Relaxed surfaces of Ni3RhSi4 (P21/m)

Miller indices refer to the conventional cell with roughly a = 5.2 Å, b = 3.3 Å, c = 11.6 Å, beta = 90.2°. A slab's termination, or an adsorbate's site, needn't be the most stable one. Unless it was free, the lattice is the bulk crystal's, which may come from another functional.

A (012) slab (24 Ni, 8 Rh and 32 Si atoms), relaxed in r2SCAN:
64
Lattice="5.2366 0 0 0.0042 13.3139 0 0 0 24.8615" pbc="T T F"
Si 3.494 4.875 7.434
Si 3.487 11.361 7.394
Si 4.247 1.487 7.46
Si 4.299 8.108 7.468
Rh 5.225 12.746 8.015
Ni 2.583 2.859 8.136
Ni 5.205 6.19 8.206
Ni 2.604 9.414 8.168
Ni 2.672 0.07 8.323
Rh 5.148 3.481 8.339
Ni 2.674 6.803 8.436
Ni 5.151 10.026 8.351
Si 1.021 1.434 8.945
Si 1.66 11.385 9.009
Si 1.649 4.861 9.063
Si 0.945 8.125 9.071
Si 4.24 0.002 10.072
Si 3.539 3.422 10.114
Si 3.557 9.921 10.122
Si 4.27 6.69 10.175
Ni 2.585 1.386 10.827
Rh 0.023 11.318 10.832
Ni 0.029 4.751 10.862
Ni 2.57 8.001 10.876
Rh 5.218 1.992 11.067
Ni 2.648 11.901 11.141
Ni 2.635 5.307 11.171
Ni 5.223 8.554 11.183
Si 1.681 3.351 11.937
Si 0.992 13.289 11.905
Si 0.956 6.624 11.954
Si 1.673 9.927 11.963
Si 3.568 1.765 12.899
Si 4.285 5.069 12.907
Si 3.56 8.342 12.924
Si 4.253 11.717 12.957
Ni 0.018 3.138 13.678
Ni 2.605 6.386 13.69
Ni 2.597 13.105 13.72
Rh 0.023 9.701 13.795
Rh 5.218 0.374 14.029
Ni 2.671 3.691 13.985
Ni 5.212 6.941 14
Ni 2.656 10.306 14.035
Si 1.683 1.772 14.739
Si 0.971 5.002 14.687
Si 1.702 8.27 14.747
Si 1.001 11.691 14.79
Si 4.296 3.568 15.791
Si 3.592 6.831 15.798
Si 3.581 0.307 15.852
Si 4.22 10.259 15.917
Ni 2.566 4.89 16.425
Ni 0.089 1.666 16.511
Rh 0.093 8.211 16.522
Ni 2.569 11.622 16.538
Ni 2.636 2.278 16.694
Ni 0.036 5.502 16.656
Ni 2.658 8.833 16.725
Rh 0.02 12.26 16.846
Si 0.941 3.584 17.393
Si 1.747 6.818 17.428
Si 0.994 10.205 17.402
Si 1.754 0.332 17.468

A (001) slab (12 Ni, 4 Rh and 16 Si atoms), relaxed in r2SCAN:
32
Lattice="5.2366 0 0 0 6.5712 0 0 0 25.0529" pbc="T T F"
Si 1.447 2.436 7.257
Si 0.737 5.726 7.618
Ni 2.473 0.566 7.915
Ni 2.481 4.312 7.901
Ni 5.208 1.099 8.384
Ni 5.216 3.779 8.357
Si 3.866 5.719 8.857
Si 3.449 2.445 8.996
Si 1.625 0.853 10.018
Si 1.728 4.062 10.021
Rh 0.076 5.674 10.641
Rh 5.217 2.532 10.721
Ni 2.677 5.797 11.33
Ni 2.63 2.406 11.367
Si 4.295 0.796 12.062
Si 4.178 4.132 12.107
Si 1.062 5.724 12.909
Si 0.945 2.489 12.954
Ni 2.61 0.878 13.65
Ni 2.563 4.059 13.686
Rh 0.022 0.752 14.296
Rh 5.164 4.181 14.376
Si 3.615 2.431 14.999
Si 3.512 5.794 14.996
Si 1.79 0.839 16.021
Si 1.373 4.136 16.16
Ni 0.032 2.185 16.633
Ni 0.024 6.077 16.66
Ni 2.767 2.718 17.101
Ni 2.759 5.544 17.116
Si 4.502 4.13 17.398
Si 3.792 0.848 17.76

A (011) slab (24 Ni, 8 Rh and 32 Si atoms), relaxed in r2SCAN:
64
Lattice="5.2366 0 0 0.0042 12.0364 0 0 0 27.1891" pbc="T T F"
Si 3.568 4.173 7.481
Ni 0.071 5.534 7.886
Si 4.261 0.68 8.124
Ni 2.655 6.119 8.157
Si 0.946 7.596 8.363
Ni 2.592 2.207 8.461
Rh 5.143 2.822 8.542
Si 3.45 9.31 8.9
Si 1.62 4.323 8.984
Rh 5.228 10.809 9.058
Ni 2.678 11.518 9.246
Si 1.033 0.951 9.584
Si 4.31 6.343 9.665
Ni 2.565 7.702 10.191
Si 3.545 3.117 10.31
Ni 5.209 8.366 10.25
Si 1.673 9.893 10.556
Ni 0.022 4.58 10.826
Ni 2.633 5.188 10.925
Si 4.248 11.767 11.015
Si 0.915 6.652 11.447
Ni 2.601 1.28 11.45
Rh 5.235 1.926 11.549
Si 3.541 8.59 12.006
Si 1.708 3.444 12.106
Rh 0.035 10.071 12.35
Ni 2.659 10.735 12.537
Si 4.26 5.4 12.714
Si 0.97 0.196 12.868
Ni 2.579 6.862 13.132
Si 3.578 2.138 13.38
Ni 5.204 7.472 13.383
Ni 0.037 3.667 13.806
Si 1.663 9.002 13.809
Ni 2.662 4.277 14.058
Si 4.271 10.944 14.321
Si 0.98 5.739 14.476
Ni 2.582 0.404 14.652
Rh 5.206 1.069 14.839
Si 3.533 7.696 15.083
Si 1.7 2.55 15.183
Rh 0.006 9.213 15.64
Si 4.326 4.487 15.742
Ni 2.64 9.859 15.739
Si 0.997 11.409 16.174
Ni 2.607 5.951 16.264
Ni 5.218 6.56 16.363
Si 3.568 1.247 16.633
Ni 0.032 2.774 16.939
Si 1.695 8.023 16.879
Ni 2.676 3.438 16.998
Si 0.931 4.797 17.524
Si 4.208 10.188 17.605
Ni 2.567 11.657 17.943
Rh 0.012 0.331 18.131
Si 3.621 6.816 18.205
Si 1.791 1.829 18.289
Rh 0.098 8.318 18.647
Ni 2.649 8.932 18.728
Si 4.295 3.543 18.827
Ni 2.586 5.02 19.032
Si 0.98 10.46 19.065
Ni 5.17 5.605 19.303
Si 1.673 6.966 19.708

A (110) slab (24 Ni, 8 Rh and 32 Si atoms), relaxed in r2SCAN:
64
Lattice="6.182 0 0 0.0036 11.5792 0 0 0 25.8889" pbc="T T F"
Si 5.216 3.23 7.946
Si 5.2 8.95 8.004
Rh 1.257 9.757 8.133
Ni 1.123 4.145 8.339
Ni 4.236 1.137 8.35
Ni 4.118 6.989 8.397
Si 2.138 0.366 8.496
Si 1.994 6.229 8.547
Si 5.699 5.5 8.945
Si 5.825 11.183 8.969
Rh 0.436 1.784 9.393
Ni 3.579 4.694 9.417
Ni 3.654 10.413 9.399
Ni 0.326 7.557 9.495
Si 4.224 2.53 10.076
Si 4.175 8.249 10.18
Si 1.875 3.426 10.325
Si 1.832 9.149 10.29
Ni 2.578 1.141 10.837
Ni 5.756 4.061 10.847
Ni 2.545 6.862 10.872
Rh 5.728 9.76 11.002
Si 0.358 0.461 11.377
Si 0.318 6.215 11.35
Si 4.045 5.36 11.697
Si 3.986 11.197 11.677
Rh 4.787 1.845 12.322
Ni 1.779 4.723 12.278
Ni 4.862 7.493 12.284
Ni 1.803 10.455 12.286
Si 2.499 2.55 12.7
Si 2.577 8.17 12.749
Si 0.116 3.41 13.14
Si 0.194 9.03 13.189
Ni 0.89 1.125 13.603
Ni 4.013 4.087 13.605
Ni 0.914 6.857 13.611
Rh 4.088 9.735 13.567
Si 4.889 0.383 14.212
Si 4.83 6.221 14.192
Si 2.375 5.365 14.539
Si 2.335 11.119 14.512
Rh 3.147 1.82 14.887
Ni 0.148 4.719 15.017
Ni 3.119 7.519 15.042
Ni 0.115 10.44 15.052
Si 0.861 2.431 15.599
Si 0.819 8.154 15.564
Si 4.7 3.331 15.709
Si 4.651 9.05 15.813
Ni 2.367 4.023 16.394
Ni 5.221 1.168 16.49
Ni 5.296 6.886 16.472
Rh 2.257 9.797 16.496
Si 3.05 0.398 16.92
Si 3.177 6.081 16.944
Si 0.699 5.351 17.342
Si 0.555 11.214 17.393
Ni 4.757 4.591 17.492
Ni 1.57 7.435 17.549
Ni 4.639 10.443 17.539
Rh 1.436 1.823 17.756
Si 3.675 2.631 17.885
Si 3.66 8.351 17.943
